Relaxed structures from a DFT study of interstitial Li at the inversion domain boundary of the type IDB* on (10-10) in GaN (P63mc)

They can include metastable forms and reference structures, such as a clean host or a free molecule. Learned potentials proposed many of the starting structures, and made any amorphous part.

A guest at one site (Ga144LiN144, charge +1), relaxed in r2SCAN:
289
Lattice="9.551 0 0 0 10.3685 0 0 0 33.1744" pbc="T T T"
N 0.028 3.202 0.856
N 3.155 3.201 0.856
N 6.367 3.186 0.869
Ga 6.367 5.137 0.874
Ga 3.262 5.21 0.926
Ga 9.473 5.211 0.926
N 3.186 8.356 0.876
N 6.368 8.383 0.87
N 9.549 8.356 0.876
Ga 3.188 10.308 0.879
Ga 6.367 10.335 0.874
Ga 9.546 10.309 0.879
N 1.592 0.566 1.801
N 4.77 0.601 1.791
N 7.964 0.601 1.791
Ga 4.77 2.551 1.795
Ga 7.965 2.551 1.795
N 1.592 5.761 1.782
N 4.813 5.801 1.824
N 7.922 5.801 1.824
Ga 1.592 7.732 1.802
Ga 4.789 7.759 1.81
Ga 7.946 7.758 1.81
Ga 1.592 2.488 1.874
N 4.771 3.192 3.626
N 7.964 3.192 3.626
Ga 1.592 5.141 3.649
N 1.592 8.362 3.634
N 4.777 8.382 3.639
N 7.958 8.382 3.639
Ga 4.776 10.335 3.646
Ga 7.959 10.335 3.646
N 1.592 3.186 3.655
Ga 4.783 5.145 3.668
Ga 7.952 5.145 3.668
Ga 1.592 10.311 3.659
N 0.001 0.597 4.554
N 3.183 0.597 4.554
N 6.367 0.603 4.551
Ga 3.19 2.544 4.569
Ga 6.367 2.549 4.55
Ga 9.544 2.544 4.569
N 0.001 5.781 4.552
N 3.183 5.781 4.552
N 6.367 5.787 4.569
Ga 3.186 7.731 4.558
Ga 6.367 7.739 4.562
Ga 9.549 7.731 4.558
N 3.185 3.204 6.391
N 6.367 3.203 6.382
N 9.549 3.204 6.391
Ga 0 5.148 6.416
Ga 3.183 5.148 6.416
Ga 6.367 5.148 6.423
N 0 8.386 6.387
N 3.184 8.386 6.387
N 6.367 8.39 6.391
Ga -0.001 10.33 6.415
Ga 3.184 10.33 6.415
Ga 6.367 10.334 6.412
N 1.592 0.593 7.282
N 4.776 0.594 7.282
N 7.959 0.594 7.282
Ga 1.592 2.574 7.285
Ga 4.778 2.575 7.285
Ga 7.957 2.574 7.285
N 1.592 5.778 7.283
N 4.774 5.778 7.286
N 7.961 5.778 7.286
Ga 1.592 7.759 7.284
Ga 4.775 7.76 7.286
Ga 7.959 7.76 7.286
Ga 1.592 0.66 9.238
Ga 4.776 0.66 9.238
Ga 7.959 0.66 9.238
N 1.592 2.641 9.221
N 4.776 2.641 9.221
N 7.958 2.641 9.221
Ga 1.592 5.845 9.239
Ga 4.775 5.846 9.24
Ga 7.96 5.846 9.24
N 1.592 7.826 9.221
N 4.775 7.826 9.222
N 7.959 7.826 9.222
N 0 0.029 10.116
N 3.184 0.029 10.115
N 6.367 0.029 10.116
Ga 0 3.269 10.109
Ga 3.184 3.269 10.109
Ga 6.367 3.269 10.11
N 0 5.213 10.116
N 3.183 5.213 10.116
N 6.367 5.213 10.116
Ga 0 8.453 10.109
Ga 3.183 8.453 10.109
Ga 6.367 8.454 10.109
N 0 2.629 11.949
N 3.184 2.629 11.949
N 6.367 2.629 11.949
N 0 7.814 11.949
N 3.184 7.814 11.949
N 6.367 7.814 11.949
Ga 0 0.68 11.963
Ga 3.184 0.68 11.963
Ga 6.367 0.68 11.963
Ga 0 5.864 11.963
Ga 3.183 5.864 11.963
Ga 6.367 5.864 11.963
N 1.592 0.035 12.867
N 4.775 0.035 12.868
N 7.959 0.035 12.868
Ga 1.592 3.266 12.869
Ga 4.775 3.266 12.869
Ga 7.959 3.266 12.869
N 1.592 5.219 12.868
N 4.775 5.22 12.868
N 7.959 5.22 12.868
Ga 1.592 8.45 12.869
Ga 4.775 8.45 12.869
Ga 7.959 8.45 12.869
Ga 1.592 0.675 14.709
Ga 4.776 0.675 14.709
Ga 7.959 0.675 14.709
N 1.592 2.627 14.705
N 4.776 2.627 14.705
N 7.959 2.627 14.705
Ga 1.592 5.859 14.709
Ga 4.776 5.859 14.709
Ga 7.959 5.859 14.709
N 1.592 7.811 14.705
N 4.776 7.811 14.705
N 7.959 7.811 14.705
N 0 0.034 15.623
N 3.184 0.034 15.623
N 6.367 0.035 15.624
Ga 0 3.266 15.624
Ga 3.184 3.266 15.624
Ga 6.367 3.266 15.624
N 0 5.219 15.623
N 3.184 5.219 15.623
N 6.367 5.219 15.623
Ga 0 8.45 15.624
Ga 3.184 8.45 15.624
Ga 6.367 8.45 15.624
Ga 0 0.674 17.461
Ga 3.184 0.674 17.461
Ga 6.367 0.674 17.461
N 0 2.626 17.461
N 3.184 2.626 17.461
N 6.367 2.627 17.461
Ga 0 5.858 17.461
Ga 3.184 5.858 17.461
Ga 6.367 5.858 17.461
N 0 7.811 17.461
N 3.184 7.811 17.461
N 6.367 7.811 17.461
N 1.592 0.035 18.379
N 4.776 0.035 18.38
N 7.959 0.035 18.38
Ga 1.592 3.267 18.375
Ga 4.776 3.266 18.376
Ga 7.959 3.266 18.376
N 1.592 5.219 18.379
N 4.776 5.219 18.379
N 7.959 5.219 18.379
Ga 1.592 8.451 18.376
Ga 4.776 8.451 18.375
Ga 7.959 8.451 18.375
Ga 1.592 0.673 20.216
Ga 4.776 0.673 20.216
Ga 7.959 0.673 20.216
N 1.592 2.627 20.217
N 4.776 2.627 20.217
N 7.959 2.627 20.217
Ga 1.592 5.858 20.215
Ga 4.776 5.858 20.215
Ga 7.96 5.857 20.215
N 1.592 7.811 20.217
N 4.776 7.811 20.217
N 7.96 7.811 20.217
N 0 0.037 21.136
N 3.184 0.037 21.136
N 6.368 0.037 21.136
Ga 0 3.272 21.122
Ga 3.184 3.272 21.122
Ga 6.368 3.272 21.122
N 0 5.221 21.135
N 3.184 5.221 21.135
N 6.368 5.221 21.134
Ga 0 8.456 21.122
Ga 3.184 8.456 21.122
Ga 6.368 8.456 21.121
Ga 0.001 0.676 22.976
Ga 3.184 0.676 22.976
Ga 6.368 0.676 22.976
N 0.001 2.62 22.969
N 3.183 2.62 22.969
N 6.368 2.62 22.969
Ga 0 5.861 22.975
Ga 3.184 5.861 22.975
Ga 6.368 5.861 22.973
N 0 7.805 22.969
N 3.184 7.805 22.969
N 6.368 7.805 22.968
Ga 1.592 3.252 23.847
Ga 4.775 3.251 23.846
Ga 7.96 3.251 23.846
Ga 1.592 8.437 23.847
Ga 4.776 8.437 23.846
Ga 7.959 8.437 23.846
N 1.592 0.049 23.864
N 4.776 0.049 23.864
N 7.96 0.049 23.864
N 1.592 5.233 23.861
N 4.777 5.232 23.86
N 7.959 5.232 23.86
N 1.592 3.188 25.803
N 4.774 3.186 25.802
N 7.961 3.186 25.802
Ga 1.592 5.169 25.797
Ga 4.779 5.167 25.796
Ga 7.956 5.167 25.796
N 1.592 8.37 25.802
N 4.777 8.37 25.801
N 7.958 8.37 25.801
Ga 1.592 10.351 25.801
Ga 4.776 10.351 25.801
Ga 7.96 10.351 25.801
N 0.001 0.612 26.699
N 3.184 0.612 26.699
N 6.368 0.61 26.697
Ga 0.002 2.555 26.672
Ga 3.182 2.555 26.672
Ga 6.368 2.554 26.666
N 3.187 5.797 26.689
N 6.368 5.795 26.698
N 9.548 5.797 26.688
Ga 3.186 7.742 26.669
Ga 6.368 7.739 26.672
Ga 9.55 7.742 26.669
N 0.003 3.189 28.538
N 3.182 3.189 28.538
N 6.368 3.19 28.523
Ga 3.197 5.137 28.509
Ga 6.368 5.139 28.528
Ga 9.538 5.137 28.509
N 3.189 8.379 28.527
N 6.368 8.37 28.532
N 9.547 8.379 28.527
Ga 3.186 10.328 28.528
Ga 6.368 10.319 28.525
Ga 9.549 10.328 28.528
Ga 4.783 2.545 29.426
Ga 7.952 2.545 29.426
Ga 1.592 2.553 29.447
N 1.592 5.8 29.398
Ga 4.776 7.733 29.437
Ga 7.959 7.732 29.437
Ga 1.592 7.758 29.42
N 1.592 0.6 29.459
N 4.778 0.593 29.452
N 7.958 0.593 29.452
N 4.774 5.777 29.453
N 7.962 5.777 29.453
Ga 1.592 5.209 31.19
N 1.592 3.201 31.324
N 4.79 3.182 31.276
N 7.945 3.182 31.276
Ga 4.777 5.136 31.283
Ga 7.958 5.136 31.283
N 1.592 8.353 31.285
N 4.777 8.355 31.289
N 7.959 8.355 31.289
Ga 1.592 10.306 31.28
Ga 4.786 10.303 31.277
Ga 7.949 10.303 31.277
N 3.189 0.563 32.207
N 6.368 0.589 32.206
N 9.546 0.564 32.207
Ga 3.246 2.486 32.168
Ga 6.368 2.538 32.203
Ga 9.489 2.486 32.168
N 0.013 5.759 32.218
N 3.171 5.758 32.218
N 6.368 5.771 32.214
Ga 3.186 7.729 32.206
Ga 6.368 7.727 32.21
Ga 9.55 7.73 32.206
Li 1.591 3.926 33.127

A guest at one site (Ga144LiN144, charge +1), relaxed in r2SCAN:
289
Lattice="9.551 0 0 0 10.3685 0 0 0 33.1744" pbc="T T T"
N 3.182 3.202 0.871
N 6.366 3.2 0.87
N 9.55 3.2 0.87
Ga 3.182 5.154 0.854
Ga 6.372 5.153 0.854
Ga 9.543 5.153 0.854
N 3.182 8.385 0.869
N 6.369 8.385 0.868
N 9.547 8.385 0.868
Ga 3.182 10.338 0.862
Ga 6.367 10.338 0.862
Ga 9.548 10.338 0.862
N 1.59 0.609 1.79
N 4.774 0.609 1.79
N 7.958 0.606 1.792
Ga 1.591 2.559 1.775
Ga 4.773 2.56 1.775
Ga 7.958 2.559 1.775
N 1.584 5.794 1.772
N 4.78 5.794 1.772
N 7.958 5.791 1.794
Ga 1.587 7.748 1.77
Ga 4.777 7.748 1.77
Ga 7.958 7.744 1.778
N 1.591 3.199 3.631
N 4.773 3.199 3.631
N 7.958 3.199 3.623
Ga 1.569 5.151 3.589
Ga 4.795 5.151 3.589
Ga 7.958 5.153 3.627
N 1.582 8.391 3.619
N 4.782 8.391 3.619
N 7.958 8.378 3.63
Ga 1.586 10.344 3.619
Ga 4.778 10.344 3.619
Ga 7.958 10.332 3.621
Ga 6.372 2.549 4.522
Ga 9.543 2.549 4.522
Ga 3.182 2.557 4.532
N 3.182 5.819 4.46
Ga 6.365 7.735 4.53
Ga 9.55 7.735 4.53
Ga 3.182 7.771 4.5
N 3.182 0.608 4.555
N 6.367 0.6 4.553
N 9.548 0.6 4.553
N 0.004 5.784 4.557
N 6.36 5.784 4.556
Ga 3.182 5.23 6.238
N 3.182 3.24 6.407
N 6.374 3.197 6.373
N 9.541 3.197 6.373
Ga 0.004 5.143 6.4
Ga 6.36 5.143 6.4
N 0.003 8.372 6.384
N 3.182 8.37 6.371
N 6.361 8.372 6.384
Ga 3.182 10.316 6.387
Ga 6.373 10.316 6.389
Ga 9.542 10.316 6.389
Ga 1.558 2.521 7.224
Ga 4.806 2.522 7.224
N 1.59 0.573 7.281
N 4.774 0.573 7.282
N 7.958 0.583 7.282
Ga 7.958 2.564 7.265
N 1.627 5.741 7.297
N 4.737 5.741 7.297
N 7.958 5.768 7.285
Ga 1.594 7.748 7.268
Ga 4.77 7.748 7.268
Ga 7.958 7.751 7.269
Li 3.18 4.207 8.249
Ga 1.594 0.667 9.23
Ga 4.77 0.667 9.23
Ga 7.958 0.663 9.229
N 7.958 2.646 9.212
N 1.627 2.674 9.2
N 4.737 2.674 9.201
Ga 7.958 5.85 9.232
N 1.59 7.842 9.216
N 4.774 7.842 9.216
N 7.958 7.831 9.216
Ga 1.558 5.893 9.274
Ga 4.806 5.893 9.274
N 0.003 0.043 10.114
N 3.182 0.044 10.126
N 6.361 0.043 10.114
Ga 0.004 3.272 10.097
Ga 6.36 3.272 10.097
N 3.182 5.174 10.091
N 6.374 5.217 10.124
N 9.541 5.217 10.125
Ga 3.182 8.467 10.111
Ga 6.373 8.467 10.108
Ga 9.542 8.467 10.108
Ga 3.182 3.185 10.26
N 0.004 2.631 11.941
N 6.36 2.631 11.941
N 3.182 7.807 11.942
N 6.367 7.814 11.945
N 9.548 7.814 11.945
Ga 3.182 0.643 11.998
Ga 6.365 0.679 11.967
Ga 9.55 0.679 11.967
N 3.182 2.595 12.038
Ga 3.182 5.857 11.966
Ga 6.372 5.865 11.975
Ga 9.543 5.865 11.975
N 1.582 0.024 12.878
N 4.782 0.024 12.878
N 7.958 0.037 12.867
Ga 1.569 3.264 12.909
Ga 4.795 3.264 12.909
Ga 7.958 3.261 12.871
N 1.591 5.216 12.867
N 4.773 5.216 12.867
N 7.958 5.215 12.875
Ga 1.586 8.439 12.878
Ga 4.778 8.439 12.878
Ga 7.958 8.451 12.877
Ga 1.587 0.667 14.727
Ga 4.777 0.667 14.727
Ga 7.958 0.671 14.719
N 1.584 2.62 14.725
N 4.78 2.62 14.725
N 7.958 2.624 14.704
Ga 1.591 5.855 14.723
Ga 4.773 5.855 14.723
Ga 7.958 5.856 14.723
N 1.59 7.805 14.708
N 4.774 7.805 14.708
N 7.958 7.808 14.705
N 3.182 0.029 15.629
N 6.369 0.029 15.63
N 9.547 0.029 15.63
Ga 3.182 3.26 15.643
Ga 6.372 3.262 15.644
Ga 9.543 3.262 15.644
N 3.182 5.213 15.627
N 6.366 5.215 15.627
N 9.55 5.215 15.627
Ga 3.182 8.445 15.635
Ga 6.367 8.445 15.636
Ga 9.548 8.445 15.636
Ga 3.182 0.668 17.476
Ga 6.367 0.669 17.476
Ga 9.548 0.669 17.476
N 3.182 2.621 17.47
N 6.368 2.622 17.471
N 9.547 2.622 17.471
Ga 3.182 5.853 17.475
Ga 6.366 5.854 17.475
Ga 9.55 5.854 17.475
N 3.182 7.806 17.465
N 6.366 7.806 17.465
N 9.549 7.806 17.465
N 1.59 0.03 18.384
N 4.774 0.03 18.384
N 7.958 0.03 18.386
Ga 1.59 3.262 18.391
Ga 4.775 3.262 18.391
Ga 7.958 3.263 18.395
N 1.59 5.214 18.383
N 4.774 5.214 18.383
N 7.958 5.215 18.384
Ga 1.59 8.446 18.389
Ga 4.774 8.446 18.389
Ga 7.958 8.446 18.389
Ga 1.59 0.669 20.23
Ga 4.774 0.669 20.23
Ga 7.958 0.669 20.231
N 1.59 2.623 20.223
N 4.774 2.623 20.223
N 7.958 2.623 20.226
Ga 1.59 5.853 20.229
Ga 4.774 5.853 20.229
Ga 7.958 5.854 20.229
N 1.59 7.807 20.221
N 4.774 7.807 20.221
N 7.958 7.807 20.222
N 3.182 0.032 21.139
N 6.366 0.032 21.14
N 9.55 0.032 21.14
Ga 3.182 3.267 21.137
Ga 6.366 3.268 21.138
Ga 9.55 3.268 21.138
N 3.182 5.217 21.139
N 6.366 5.217 21.139
N 9.55 5.217 21.139
Ga 3.182 8.452 21.135
Ga 6.366 8.452 21.136
Ga 9.55 8.452 21.136
Ga 3.182 0.673 22.989
Ga 6.366 0.673 22.989
Ga 9.55 0.673 22.989
N 3.182 2.617 22.974
N 6.366 2.617 22.975
N 9.55 2.617 22.975
Ga 3.182 5.857 22.988
Ga 6.366 5.857 22.989
Ga 9.55 5.857 22.989
N 3.182 7.801 22.973
N 6.366 7.801 22.973
N 9.55 7.801 22.973
N 1.591 0.045 23.867
N 4.774 0.045 23.867
N 7.958 0.045 23.867
Ga 1.591 3.248 23.861
Ga 4.774 3.248 23.861
Ga 7.958 3.248 23.861
N 1.59 5.229 23.866
N 4.774 5.229 23.866
N 7.958 5.229 23.866
Ga 1.59 8.433 23.86
Ga 4.774 8.433 23.86
Ga 7.958 8.433 23.86
N 1.59 3.186 25.806
N 4.774 3.186 25.806
N 7.958 3.186 25.806
Ga 1.591 5.166 25.811
Ga 4.774 5.166 25.811
Ga 7.958 5.166 25.811
N 1.591 8.37 25.805
N 4.774 8.37 25.805
N 7.958 8.37 25.805
Ga 1.59 10.35 25.812
Ga 4.774 10.35 25.812
Ga 7.958 10.35 25.812
N 3.182 0.613 26.699
N 6.366 0.613 26.699
N 9.55 0.613 26.699
Ga 3.182 2.557 26.684
Ga 6.366 2.557 26.683
Ga 9.55 2.557 26.683
N 3.182 5.798 26.698
N 6.366 5.798 26.698
N 9.55 5.798 26.698
Ga 3.182 7.742 26.683
Ga 6.366 7.742 26.683
Ga 9.55 7.742 26.683
N 3.182 3.198 28.533
N 6.366 3.198 28.533
N 9.55 3.198 28.533
Ga 3.182 5.147 28.535
Ga 6.366 5.147 28.534
Ga 9.55 5.147 28.534
N 3.182 8.382 28.533
N 6.366 8.382 28.532
N 9.55 8.382 28.532
Ga 3.182 10.331 28.537
Ga 6.366 10.331 28.536
Ga 9.55 10.331 28.536
Ga 1.59 2.561 29.443
Ga 4.774 2.561 29.443
Ga 7.958 2.561 29.443
N 1.59 5.792 29.449
N 4.774 5.792 29.449
N 7.958 5.792 29.447
Ga 1.59 7.746 29.443
Ga 4.774 7.746 29.443
Ga 7.958 7.746 29.441
N 1.59 0.607 29.451
N 4.774 0.607 29.451
N 7.958 0.607 29.45
N 1.59 3.2 31.289
N 4.774 3.2 31.289
N 7.958 3.199 31.288
Ga 1.59 5.153 31.281
Ga 4.775 5.153 31.281
Ga 7.958 5.152 31.277
N 1.59 8.384 31.288
N 4.774 8.384 31.288
N 7.958 8.385 31.286
Ga 1.59 10.337 31.283
Ga 4.774 10.337 31.283
Ga 7.958 10.337 31.283
N 3.182 0.608 32.208
N 6.366 0.608 32.207
N 9.549 0.608 32.207
Ga 3.182 2.561 32.197
Ga 6.366 2.561 32.197
Ga 9.55 2.561 32.197
N 3.182 5.793 32.202
N 6.368 5.793 32.202
N 9.547 5.793 32.202
Ga 3.182 7.746 32.196
Ga 6.367 7.746 32.196
Ga 9.548 7.746 32.196

A guest at one site (Ga144LiN144, charge +1), relaxed in r2SCAN:
289
Lattice="9.551 0 0 0 10.3685 0 0 0 33.1744" pbc="T T T"
N 0 3.193 0.874
N 3.184 3.193 0.874
N 6.368 3.193 0.874
Ga 0 5.146 0.873
Ga 3.184 5.146 0.873
Ga 6.368 5.146 0.873
N 0 8.378 0.874
N 3.184 8.378 0.874
N 6.368 8.378 0.874
Ga 0 10.331 0.873
Ga 3.184 10.331 0.873
Ga 6.368 10.331 0.873
N 1.592 0.601 1.791
N 4.776 0.601 1.791
N 7.96 0.601 1.791
Ga 1.592 2.553 1.788
Ga 4.776 2.553 1.788
Ga 7.96 2.553 1.788
N 1.592 5.785 1.792
N 4.776 5.785 1.792
N 7.96 5.785 1.792
Ga 1.592 7.738 1.788
Ga 4.776 7.738 1.788
Ga 7.96 7.738 1.788
N 1.592 3.193 3.629
N 4.776 3.192 3.629
N 7.96 3.192 3.629
Ga 1.592 5.146 3.628
Ga 4.776 5.146 3.627
Ga 7.96 5.146 3.627
N 1.592 8.377 3.629
N 4.776 8.377 3.629
N 7.96 8.377 3.629
Ga 1.592 10.331 3.627
Ga 4.776 10.331 3.628
Ga 7.96 10.331 3.628
N 0 0.598 4.548
N 3.184 0.598 4.548
N 6.368 0.598 4.547
Ga 0.001 2.548 4.534
Ga 3.184 2.548 4.534
Ga 6.368 2.548 4.534
N 0 5.783 4.548
N 3.184 5.783 4.548
N 6.368 5.783 4.547
Ga 0 7.732 4.534
Ga 3.184 7.732 4.534
Ga 6.368 7.732 4.534
N 0.001 3.199 6.38
N 3.184 3.199 6.38
N 6.368 3.198 6.381
Ga 0 5.143 6.388
Ga 3.184 5.143 6.388
Ga 6.368 5.142 6.387
N 0 8.383 6.381
N 3.184 8.383 6.381
N 6.368 8.383 6.381
Ga 0.001 10.327 6.388
Ga 3.184 10.327 6.388
Ga 6.368 10.327 6.387
N 1.592 0.586 7.276
N 4.776 0.586 7.274
N 7.96 0.586 7.274
Ga 1.592 2.567 7.258
Ga 4.775 2.566 7.257
Ga 7.96 2.566 7.257
N 1.592 5.771 7.275
N 4.777 5.77 7.275
N 7.959 5.77 7.275
Ga 1.592 7.752 7.259
Ga 4.776 7.752 7.259
Ga 7.959 7.752 7.259
Ga 1.592 0.653 9.213
Ga 4.776 0.651 9.211
Ga 7.959 0.651 9.211
N 1.592 2.634 9.213
N 4.774 2.633 9.211
N 7.961 2.633 9.211
Ga 1.592 5.838 9.211
Ga 4.778 5.837 9.212
Ga 7.957 5.837 9.212
N 1.592 7.819 9.214
N 4.776 7.817 9.214
N 7.959 7.817 9.214
N 0 0.025 10.11
N 3.184 0.025 10.11
N 6.368 0.021 10.106
Ga 0.001 3.263 10.081
Ga 3.183 3.263 10.081
Ga 6.368 3.263 10.074
N 3.186 5.207 10.106
N 6.368 5.208 10.115
N 9.55 5.207 10.106
Ga -0.001 8.449 10.082
Ga 3.185 8.449 10.082
Ga 6.368 8.446 10.085
Ga 3.186 0.68 11.938
Ga 6.368 0.672 11.934
Ga 9.549 0.68 11.938
N 0.001 2.63 11.944
N 3.183 2.63 11.944
N 6.368 2.624 11.928
Ga 3.191 5.867 11.928
Ga 6.368 5.862 11.946
Ga 9.544 5.867 11.928
N 0.001 7.814 11.943
N 3.183 7.814 11.943
N 6.368 7.808 11.945
Ga 1.592 3.27 12.848
Ga 4.783 3.266 12.829
Ga 7.952 3.266 12.829
N 1.592 5.225 12.841
Ga 1.592 8.468 12.838
N 1.592 0.049 12.863
N 4.777 0.029 12.857
N 7.958 0.029 12.857
N 4.771 5.219 12.871
N 7.964 5.219 12.871
Ga 4.776 8.444 12.851
Ga 7.959 8.444 12.851
Ga 1.592 5.922 14.622
Ga 1.592 0.679 14.695
Ga 4.789 0.652 14.687
Ga 7.946 0.652 14.687
N 1.592 2.65 14.714
N 4.813 2.61 14.673
N 7.922 2.61 14.673
Ga 4.77 5.86 14.702
Ga 7.965 5.86 14.702
N 1.592 7.845 14.696
N 4.77 7.81 14.706
N 7.965 7.81 14.706
N 6.368 0.028 15.626
N 3.186 0.055 15.621
N 9.549 0.055 15.621
Ga 3.262 3.2 15.571
Ga 9.473 3.2 15.571
Ga 6.368 3.273 15.623
N 0.029 5.209 15.641
N 3.155 5.209 15.641
N 6.368 5.225 15.628
Ga 6.368 8.444 15.623
Ga 3.188 8.47 15.617
Ga 9.547 8.47 15.617
Li 1.592 4.485 16.545
Ga 3.185 0.681 17.465
Ga 6.368 0.684 17.461
Ga 9.55 0.681 17.465
N 6.368 2.639 17.458
N 0.013 2.653 17.453
N 3.171 2.652 17.453
Ga 3.247 5.925 17.503
Ga 6.368 5.873 17.468
Ga 9.489 5.925 17.503
N 3.189 7.847 17.464
N 6.367 7.822 17.465
N 9.546 7.847 17.464
N 1.592 5.21 18.347
N 1.592 0.058 18.387
N 4.776 0.056 18.382
N 7.959 0.056 18.382
Ga 4.777 3.275 18.388
Ga 7.958 3.275 18.388
N 4.791 5.229 18.396
N 7.945 5.229 18.396
Ga 1.592 8.474 18.391
Ga 4.786 8.477 18.394
Ga 7.949 8.477 18.394
Ga 1.592 3.202 18.481
Ga 4.776 0.679 20.234
Ga 7.959 0.679 20.234
N 4.774 2.634 20.218
N 7.962 2.634 20.219
Ga 1.592 5.858 20.224
Ga 4.783 5.866 20.246
Ga 7.952 5.866 20.246
N 1.592 7.811 20.213
N 4.778 7.818 20.22
N 7.957 7.818 20.22
Ga 1.592 0.654 20.251
N 1.592 2.611 20.273
N 3.189 0.032 21.144
N 6.368 0.041 21.14
N 9.547 0.032 21.144
Ga 6.368 3.272 21.144
N 0.003 5.222 21.133
N 3.182 5.222 21.133
N 6.368 5.221 21.149
Ga 3.186 8.452 21.143
Ga 6.368 8.461 21.146
Ga 9.549 8.452 21.143
Ga 3.197 3.274 21.163
Ga 9.538 3.274 21.163
Ga 3.186 0.669 23.003
Ga 6.368 0.672 23
Ga 9.55 0.669 23.003
N 3.187 2.615 22.983
N 6.368 2.617 22.973
N 9.548 2.615 22.983
Ga 0.002 5.857 22.999
Ga 3.182 5.857 22.999
Ga 6.368 5.857 23.006
N 0.001 7.8 22.973
N 3.184 7.8 22.973
N 6.368 7.801 22.974
N 1.592 0.042 23.87
N 4.777 0.041 23.871
N 7.958 0.041 23.871
Ga 1.592 3.243 23.875
Ga 4.779 3.244 23.876
Ga 7.956 3.244 23.876
N 1.592 5.224 23.868
N 4.774 5.226 23.869
N 7.961 5.226 23.869
Ga 1.592 8.429 23.87
Ga 4.776 8.429 23.871
Ga 7.96 8.429 23.871
N 1.592 3.179 25.81
N 4.777 3.18 25.811
N 7.958 3.18 25.811
Ga 1.592 5.16 25.825
Ga 4.775 5.161 25.825
Ga 7.96 5.161 25.825
N 1.592 8.363 25.807
N 4.776 8.363 25.808
N 7.96 8.363 25.808
Ga 1.592 10.344 25.825
Ga 4.776 10.344 25.825
Ga 7.959 10.344 25.825
N 0 0.607 26.702
N 3.184 0.607 26.702
N 6.368 0.607 26.703
Ga 0 2.551 26.697
Ga 3.184 2.551 26.697
Ga 6.368 2.551 26.698
N 0.001 5.792 26.703
N 3.183 5.792 26.703
N 6.368 5.792 26.702
Ga 0 7.736 26.695
Ga 3.184 7.736 26.695
Ga 6.368 7.736 26.695
N 0 3.191 28.536
N 3.184 3.191 28.537
N 6.368 3.191 28.538
Ga 0 5.14 28.55
Ga 3.184 5.14 28.55
Ga 6.368 5.141 28.549
N 0 8.375 28.536
N 3.184 8.375 28.536
N 6.368 8.375 28.536
Ga 0 10.325 28.549
Ga 3.184 10.325 28.55
Ga 6.368 10.325 28.55
N 1.592 0.601 29.454
N 4.776 0.601 29.455
N 7.96 0.601 29.455
Ga 1.592 2.555 29.456
Ga 4.776 2.555 29.457
Ga 7.96 2.555 29.457
N 1.592 5.785 29.455
N 4.776 5.785 29.454
N 7.96 5.785 29.454
Ga 1.592 7.739 29.456
Ga 4.776 7.739 29.456
Ga 7.96 7.739 29.456
N 1.592 3.193 31.292
N 4.776 3.193 31.293
N 7.96 3.193 31.293
Ga 1.592 5.146 31.296
Ga 4.776 5.146 31.296
Ga 7.959 5.146 31.296
N 1.592 8.377 31.292
N 4.776 8.377 31.292
N 7.959 8.377 31.292
Ga 1.592 10.33 31.296
Ga 4.776 10.33 31.296
Ga 7.96 10.33 31.296
N 0 0.601 32.21
N 3.184 0.601 32.21
N 6.368 0.601 32.21
Ga 0 2.554 32.211
Ga 3.184 2.554 32.211
Ga 6.368 2.554 32.211
N 0 5.786 32.21
N 3.184 5.786 32.21
N 6.368 5.786 32.21
Ga 0 7.739 32.21
Ga 3.184 7.739 32.21
Ga 6.368 7.739 32.21
